Relaxed structures: R-3m RbDyS2(11-20) on Pm-3m SrTiO3(100)

2 cells of RbDyS2(11-20) on 7 of SrTiO3(100), with [2-201] along [012]; the film is strained by +2.5% and −2.4% in the plane and +0.5% along its normal. The learned potential PET-MAD placed the film on the substrate, for up to three pairs of terminations. DFT then relaxed up to 6 Å on each side of the interface, with the rest of the substrate held and the rest of the film rigid, and the same atoms of each slab alone.

The interface (18 Dy, 105 O, 18 Rb, 36 S, 35 Sr and 35 Ti atoms), relaxed in r2SCAN+rVV10:
247
Lattice="3.902 7.804 0 -11.7059 3.902 0 0 0 50.4" pbc="T T F"
O -1.954 1.948 6.942
O -9.758 5.85 6.942
O -5.856 5.85 6.942
O -1.954 5.85 6.942
O 1.948 5.85 6.942
O -5.856 9.752 6.942
O -1.954 9.752 6.942
Sr -11.702 3.904 7.15
Sr -7.8 3.904 7.15
Sr -3.898 3.904 7.15
Sr 0.004 3.904 7.15
Sr -7.8 7.806 7.15
Sr -3.898 7.806 7.15
Sr 0.004 7.806 7.15
Ti -5.852 1.952 8.842
Ti -1.95 1.952 8.842
Ti -9.754 5.854 8.842
Ti -5.852 5.854 8.842
Ti -1.95 5.854 8.842
Ti 1.952 5.854 8.842
Ti -5.852 9.756 8.842
O -3.903 1.949 8.888
O -0.001 1.949 8.888
O -9.756 3.9 8.887
O -5.854 3.9 8.887
O -1.952 3.9 8.887
O 1.95 3.9 8.887
O -7.805 5.851 8.888
O -3.903 5.851 8.888
O -0.001 5.851 8.888
O -5.854 7.802 8.887
O -1.952 7.802 8.887
O 1.95 7.802 8.887
O -7.805 9.753 8.888
O -3.903 9.753 8.888
O -1.952 1.949 10.853
Sr -11.704 3.903 10.895
Sr -7.802 3.903 10.895
Sr -3.9 3.903 10.895
Sr 0.002 3.903 10.895
O -9.756 5.851 10.853
O -5.854 5.851 10.853
O -1.952 5.851 10.853
O 1.95 5.851 10.853
Sr -7.802 7.805 10.895
Sr -3.9 7.805 10.895
Sr 0.002 7.805 10.895
O -5.854 9.753 10.853
O -1.952 9.753 10.853
Ti -5.853 1.951 12.788
O -3.902 1.951 12.788
Ti -1.951 1.951 12.788
O 0 1.951 12.788
O -9.755 3.902 12.788
O -5.853 3.902 12.788
O -1.951 3.902 12.788
O 1.951 3.902 12.788
Ti -9.755 5.853 12.788
O -7.804 5.853 12.788
Ti -5.853 5.853 12.788
O -3.902 5.853 12.788
Ti -1.951 5.853 12.788
O 0 5.853 12.788
Ti 1.951 5.853 12.788
O -5.853 7.804 12.788
O -1.951 7.804 12.788
O 1.951 7.804 12.788
O -7.804 9.755 12.788
Ti -5.853 9.755 12.788
O -3.902 9.755 12.788
Sr 0 0 14.739
O -5.853 1.951 14.739
O -1.951 1.951 14.739
Sr -7.804 3.902 14.739
Sr -3.902 3.902 14.739
Sr 0 3.902 14.739
O -9.755 5.853 14.739
O -5.853 5.853 14.739
O -1.951 5.853 14.739
O 1.951 5.853 14.739
Sr -7.804 7.804 14.739
Sr -3.902 7.804 14.739
Sr 0 7.804 14.739
O -5.853 9.755 14.739
Ti -5.853 1.951 16.69
O -3.902 1.951 16.69
Ti -1.951 1.951 16.69
O 0 1.951 16.69
O -9.755 3.902 16.69
O -5.853 3.902 16.69
O -1.951 3.902 16.69
O 1.951 3.902 16.69
Ti -9.755 5.853 16.69
O -7.804 5.853 16.69
Ti -5.853 5.853 16.69
O -3.902 5.853 16.69
Ti -1.951 5.853 16.69
O 0 5.853 16.69
Ti 1.951 5.853 16.69
O -5.853 7.804 16.69
O -1.951 7.804 16.69
O 1.951 7.804 16.69
O -7.804 9.755 16.69
Ti -5.853 9.755 16.69
O -3.902 9.755 16.69
Sr 0 0 18.641
O -5.853 1.951 18.641
O -1.951 1.951 18.641
Sr -7.804 3.902 18.641
Sr -3.902 3.902 18.641
Sr 0 3.902 18.641
O -9.755 5.853 18.641
O -5.853 5.853 18.641
O -1.951 5.853 18.641
O 1.951 5.853 18.641
Sr -7.804 7.804 18.641
Sr -3.902 7.804 18.641
Sr 0 7.804 18.641
O -5.853 9.755 18.641
O 0.008 1.953 20.488
O -5.87 3.912 20.541
Ti -9.797 5.842 20.526
Ti 1.951 5.85 20.525
Ti -1.976 9.733 20.53
O -7.795 9.768 20.482
Ti -1.974 1.94 20.632
O -3.884 1.978 20.597
O -9.719 3.926 20.57
O -1.935 3.917 20.63
Ti -5.858 5.811 20.627
Ti -1.98 5.842 20.636
O -3.897 5.863 20.572
O -9.742 7.81 20.582
O -5.848 7.799 20.643
O -1.916 7.822 20.587
O 1.941 7.793 20.55
Ti -5.88 9.72 20.634
O -3.895 9.746 20.632
O 0.023 5.849 20.675
O -7.801 5.874 20.699
O -1.803 1.863 22.542
O -5.778 2.047 22.473
Sr -7.896 3.865 22.542
Sr -0.042 3.911 22.524
O -10.001 5.855 22.516
O 2.203 5.893 22.502
Sr -7.766 7.776 22.545
Sr 3.893 7.8 22.457
O -6.024 9.84 22.548
Sr -3.885 3.928 22.646
O -5.725 5.769 22.629
O -2.031 5.902 22.582
Sr -0.013 7.82 22.577
Sr -3.937 7.683 22.677
Ti -2.045 9.718 24.242
O -3.895 9.779 24.209
O -3.857 1.987 24.345
O -1.868 3.859 24.265
Ti -9.854 5.843 24.311
O -7.87 5.797 24.317
Ti 1.98 5.843 24.283
O 0.123 5.937 24.269
O -9.702 7.844 24.325
O -5.862 7.843 24.3
O -9.963 3.978 24.465
O 2.248 7.797 24.484
O -1.899 7.917 24.499
Ti -2.075 1.958 24.604
Ti -1.837 5.71 24.589
Ti -6.073 5.764 24.592
Ti -5.851 9.63 24.584
O -5.829 3.919 24.666
O -3.706 5.864 24.918
O 0.141 1.995 25.032
O -7.813 9.78 24.959
Dy -11.64 3.913 26.217
S -5.281 10.301 26.844
S -2.339 1.372 26.937
S -1.272 5.125 26.937
S -6.324 6.596 26.951
Rb -9.497 7.745 27.026
Rb -5.553 1.875 27.124
Dy -3.806 5.872 27.165
S 0.734 1.734 28.798
Rb -7.768 4.643 28.841
S -8.303 9.998 28.797
Dy -1.659 3.035 28.902
Rb 0.231 6.967 28.91
Dy -5.893 8.711 28.895
S -4.285 4.033 28.998
S -3.277 7.704 28.989
S -2.37 1.25 30.895
Dy -11.59 3.917 30.85
S -6.35 6.951 30.949
Rb -9.628 7.805 30.913
S -5.206 10.479 30.898
Rb -5.737 1.964 30.999
S -1.224 4.774 30.966
Dy -3.79 5.867 30.993
S 0.699 1.772 32.963
Dy -1.836 2.936 32.963
S -4.375 4.105 32.963
Rb -7.691 4.89 32.963
Rb 0.113 6.841 32.963
S -3.203 7.625 32.963
Dy -5.738 8.789 32.963
S -8.277 9.958 32.963
S -2.424 1.178 34.994
Rb -5.74 1.964 34.994
Dy -11.591 3.911 34.994
S -1.252 4.698 34.994
Dy -3.787 5.862 34.994
S -6.326 7.031 34.994
Rb -9.642 7.816 34.994
S -5.154 10.551 34.994
S 0.699 1.772 37.026
Dy -1.836 2.936 37.025
S -4.375 4.105 37.026
Rb -7.691 4.89 37.026
Rb 0.113 6.841 37.026
S -3.203 7.625 37.026
Dy -5.738 8.789 37.025
S -8.277 9.958 37.026
Rb -5.735 1.96 39.025
Dy -11.591 3.913 39.002
Dy -3.787 5.864 39.002
Rb -9.637 7.813 39.025
S -2.39 1.173 39.079
S -1.285 4.702 39.079
S -6.292 7.026 39.079
S -5.186 10.555 39.079
S 0.741 1.876 41.06
S -4.416 4 41.064
S -3.161 7.729 41.06
S -8.318 9.853 41.064
Dy -1.835 2.938 41.247
Rb -7.689 4.889 41.195
Rb 0.115 6.84 41.195
Dy -5.737 8.791 41.247
Dy -11.588 3.913 42.756
Dy -3.784 5.864 42.756
S -2.234 1.056 43.182
S -1.431 4.818 43.184
S -6.136 6.909 43.182
S -5.333 10.671 43.184
Rb -5.742 1.96 43.453
Rb -9.644 7.812 43.453

The strained slab of R-3m RbDyS2(11-20) alone (18 Dy, 18 Rb and 36 S atoms), relaxed in r2SCAN+rVV10:
72
Lattice="3.902 7.804 0 -11.7059 3.902 0 0 0 30.24" pbc="T T F"
Rb -5.733 1.962 6.663
Rb -9.659 7.83 6.662
S -2.227 1.06 6.957
S -1.423 4.815 6.959
S -6.126 6.913 6.956
S -5.329 10.665 6.957
Dy -11.582 3.913 7.388
Dy -3.776 5.865 7.388
Dy -1.828 2.937 8.88
Rb -7.679 4.888 8.932
Rb 0.125 6.839 8.941
Dy -5.73 8.79 8.878
S 0.749 1.862 9.074
S -4.403 4.014 9.072
S -3.153 7.715 9.075
S -8.306 9.867 9.073
S -2.384 1.18 11.048
S -1.273 4.696 11.049
S -6.286 7.032 11.048
S -5.176 10.549 11.048
Rb -5.737 1.969 11.103
Dy -11.583 3.913 11.132
Dy -3.78 5.864 11.131
Rb -9.632 7.816 11.104
S 0.707 1.772 13.093
Dy -1.828 2.936 13.092
S -4.367 4.105 13.093
Rb -7.684 4.89 13.093
Rb 0.12 6.841 13.093
S -3.195 7.625 13.093
Dy -5.73 8.789 13.092
S -8.269 9.958 13.093
S -2.416 1.179 15.124
Rb -5.733 1.964 15.124
Dy -11.583 3.912 15.124
S -1.244 4.699 15.124
Dy -3.779 5.862 15.124
S -6.318 7.032 15.124
Rb -9.635 7.817 15.124
S -5.146 10.552 15.124
S 0.707 1.772 17.155
Dy -1.828 2.936 17.155
S -4.367 4.105 17.155
Rb -7.684 4.89 17.155
Rb 0.12 6.841 17.155
S -3.195 7.625 17.155
Dy -5.73 8.789 17.155
S -8.269 9.958 17.155
Dy -11.583 3.913 19.132
Dy -3.779 5.864 19.132
S -2.383 1.174 19.209
Rb -5.727 1.96 19.154
S -1.277 4.702 19.208
S -6.285 7.027 19.209
Rb -9.629 7.813 19.154
S -5.179 10.555 19.208
S 0.749 1.877 21.189
S -4.408 4.001 21.194
S -3.153 7.73 21.189
S -8.31 9.854 21.194
Rb -7.681 4.89 21.325
Rb 0.123 6.84 21.325
Dy -1.827 2.939 21.376
Dy -5.729 8.792 21.376
Dy -11.58 3.913 22.886
Dy -3.776 5.864 22.886
S -2.227 1.056 23.311
S -1.423 4.819 23.314
S -6.128 6.91 23.311
S -5.325 10.672 23.314
Rb -5.734 1.96 23.583
Rb -9.637 7.813 23.583

The interface (18 Dy, 105 O, 18 Rb, 36 S, 35 Sr and 35 Ti atoms), relaxed in r2SCAN+rVV10:
247
Lattice="3.902 7.804 0 -11.7059 3.902 0 0 0 50.4" pbc="T T F"
O -3.856 1.98 6.867
O 0.046 1.98 6.867
O -9.717 3.937 6.861
O -5.815 3.937 6.861
O -1.913 3.937 6.861
O -7.758 5.881 6.867
O -3.856 5.881 6.867
O 0.046 5.881 6.867
O -9.717 7.839 6.861
O -5.815 7.839 6.861
O -1.913 7.839 6.861
O 1.989 7.839 6.861
O -7.758 9.783 6.867
O -3.856 9.783 6.867
Ti -2.012 1.905 6.955
Ti -9.816 5.806 6.955
Ti -5.914 5.806 6.955
Ti -2.012 5.806 6.955
Ti 1.89 5.806 6.955
Ti -5.914 9.708 6.955
Ti -2.012 9.708 6.955
Sr -7.839 3.886 8.695
Sr -3.937 3.886 8.695
Sr -0.035 3.886 8.695
Sr -7.839 7.787 8.695
Sr -3.937 7.787 8.695
Sr -0.035 7.787 8.695
Sr 3.867 7.787 8.695
O -5.834 1.957 8.796
O -1.932 1.957 8.796
O -9.736 5.859 8.796
O -5.834 5.859 8.796
O -1.932 5.859 8.796
O 1.97 5.859 8.796
O -5.834 9.761 8.796
O -3.88 1.952 10.746
O 0.022 1.952 10.746
O -9.727 3.902 10.747
O -5.825 3.902 10.747
O -1.923 3.902 10.747
O -7.782 5.854 10.746
O -3.88 5.854 10.746
O 0.022 5.854 10.746
O -9.727 7.804 10.747
O -5.825 7.804 10.747
O -1.923 7.804 10.747
O 1.979 7.804 10.747
O -7.782 9.756 10.746
O -3.88 9.756 10.746
Ti -1.994 1.948 10.763
Ti -9.798 5.85 10.763
Ti -5.896 5.85 10.763
Ti -1.994 5.85 10.763
Ti 1.908 5.85 10.763
Ti -5.896 9.752 10.763
Ti -1.994 9.752 10.763
Sr 0 0 12.685
O -5.853 1.951 12.685
O -1.951 1.951 12.685
Sr -7.804 3.902 12.685
Sr -3.902 3.902 12.685
Sr 0 3.902 12.685
O -9.755 5.853 12.685
O -5.853 5.853 12.685
O -1.951 5.853 12.685
O 1.951 5.853 12.685
Sr -7.804 7.804 12.685
Sr -3.902 7.804 12.685
Sr 0 7.804 12.685
O -5.853 9.755 12.685
Ti -5.853 1.951 14.636
O -3.902 1.951 14.636
Ti -1.951 1.951 14.636
O 0 1.951 14.636
O -9.755 3.902 14.636
O -5.853 3.902 14.636
O -1.951 3.902 14.636
O 1.951 3.902 14.636
Ti -9.755 5.853 14.636
O -7.804 5.853 14.636
Ti -5.853 5.853 14.636
O -3.902 5.853 14.636
Ti -1.951 5.853 14.636
O 0 5.853 14.636
Ti 1.951 5.853 14.636
O -5.853 7.804 14.636
O -1.951 7.804 14.636
O 1.951 7.804 14.636
O -7.804 9.755 14.636
Ti -5.853 9.755 14.636
O -3.902 9.755 14.636
Sr 0 0 16.587
O -5.853 1.951 16.587
O -1.951 1.951 16.587
Sr -7.804 3.902 16.587
Sr -3.902 3.902 16.587
Sr 0 3.902 16.587
O -9.755 5.853 16.587
O -5.853 5.853 16.587
O -1.951 5.853 16.587
O 1.951 5.853 16.587
Sr -7.804 7.804 16.587
Sr -3.902 7.804 16.587
Sr 0 7.804 16.587
O -5.853 9.755 16.587
Ti -5.853 1.951 18.538
O -3.902 1.951 18.538
Ti -1.951 1.951 18.538
O 0 1.951 18.538
O -9.755 3.902 18.538
O -5.853 3.902 18.538
O -1.951 3.902 18.538
O 1.951 3.902 18.538
Ti -9.755 5.853 18.538
O -7.804 5.853 18.538
Ti -5.853 5.853 18.538
O -3.902 5.853 18.538
Ti -1.951 5.853 18.538
O 0 5.853 18.538
Ti 1.951 5.853 18.538
O -5.853 7.804 18.538
O -1.951 7.804 18.538
O 1.951 7.804 18.538
O -7.804 9.755 18.538
Ti -5.853 9.755 18.538
O -3.902 9.755 18.538
Sr -11.676 3.944 20.437
Sr -3.934 7.764 20.437
O -5.851 9.755 20.439
O -5.756 1.937 20.539
O -2.046 1.915 20.483
Sr -3.855 3.939 20.46
Sr -0.048 3.867 20.459
Sr -7.833 3.967 20.46
O -5.91 5.811 20.455
O -9.695 5.896 20.454
O -1.855 5.89 20.484
O 1.854 5.865 20.539
Sr -7.777 7.741 20.46
Sr 0 7.804 20.478
O -0.003 1.931 22.224
O -3.896 5.872 22.228
Ti -5.835 1.968 22.378
O -9.771 3.907 22.359
Ti 1.929 5.838 22.379
O -5.835 7.799 22.361
O -7.838 9.741 22.393
Ti -5.856 9.757 22.423
O -3.865 9.768 22.395
O -5.817 3.873 22.501
O -1.949 3.902 22.462
O 1.916 3.931 22.505
Ti -5.819 5.843 22.519
Ti -9.794 5.866 22.519
O -7.803 5.853 22.527
Ti -1.907 1.939 22.562
Ti -1.998 5.871 22.565
O 1.943 7.751 22.57
O -1.941 7.857 22.577
O -3.918 1.934 22.704
O 0.019 5.871 22.706
Sr -3.948 7.945 24.145
Sr -7.766 11.569 24.139
Sr -7.91 3.901 24.244
Sr -7.699 7.805 24.244
Sr -3.891 3.873 24.284
Sr -0.016 3.939 24.29
O -10.005 5.826 24.347
O -5.603 5.878 24.345
O -5.851 9.758 24.256
O -1.599 1.942 24.359
O -2.298 5.856 24.364
Sr 0.002 7.812 24.528
O -6.157 2.116 24.921
O 2.264 5.693 24.915
Rb -0.021 1.349 26.987
S -3.453 1.916 26.955
Dy -6.041 2.666 27.047
Dy 2.164 5.161 27.047
S -0.421 5.918 26.96
Rb -3.798 6.454 26.992
S -8.404 3.996 27.077
S -7.174 7.741 27.073
S 1.432 3.23 28.933
S -5.301 4.601 28.933
Dy -7.784 5.869 28.895
Dy 0.018 7.82 28.91
Rb -1.93 3.909 28.995
S 2.625 6.867 28.98
S -2.592 8.768 28.983
Rb -5.835 9.766 29.038
Rb 0.061 1.051 31.03
S -3.339 1.773 30.992
Dy -5.864 2.93 31.024
S -8.355 4.108 31.026
Dy 1.995 4.903 31.024
S -0.531 6.06 30.99
Rb -3.929 6.781 31.031
S -7.22 7.627 31.028
S 1.38 3.133 33.031
Rb -1.936 3.918 33.031
S -5.252 4.702 33.031
Dy -7.786 5.865 33.031
S 2.552 6.653 33.031
Dy 0.018 7.816 33.031
S -2.522 8.986 33.031
Rb -5.838 9.771 33.031
Rb 0.015 0.992 35.062
S -3.301 1.775 35.062
Dy -5.835 2.939 35.062
S -8.375 4.108 35.062
Dy 1.969 4.89 35.062
S -0.571 6.059 35.062
Rb -3.887 6.845 35.062
S -7.203 7.628 35.062
S 1.38 3.133 37.094
Rb -1.936 3.918 37.093
S -5.252 4.702 37.094
Dy -7.786 5.865 37.093
S 2.552 6.653 37.094
Dy 0.018 7.816 37.093
S -2.522 8.986 37.094
Rb -5.838 9.771 37.093
Rb 0.02 0.988 39.093
S -3.333 1.779 39.147
Dy -5.836 2.941 39.07
S -8.341 4.103 39.147
Dy 1.968 4.891 39.07
S -0.537 6.054 39.147
Rb -3.882 6.841 39.093
S -7.235 7.632 39.147
S 1.339 3.028 41.132
S -5.21 4.806 41.128
S 2.594 6.757 41.128
S -2.563 8.881 41.132
Rb -1.934 3.917 41.263
Dy -7.786 5.869 41.315
Dy 0.018 7.82 41.315
Rb -5.836 9.77 41.263
Dy -5.833 2.94 42.824
Dy 1.971 4.891 42.824
S -8.185 3.986 43.25
S -0.381 5.937 43.25
S -3.48 1.895 43.252
S -7.382 7.748 43.252
Rb 0.013 0.987 43.521
Rb -3.889 6.84 43.521
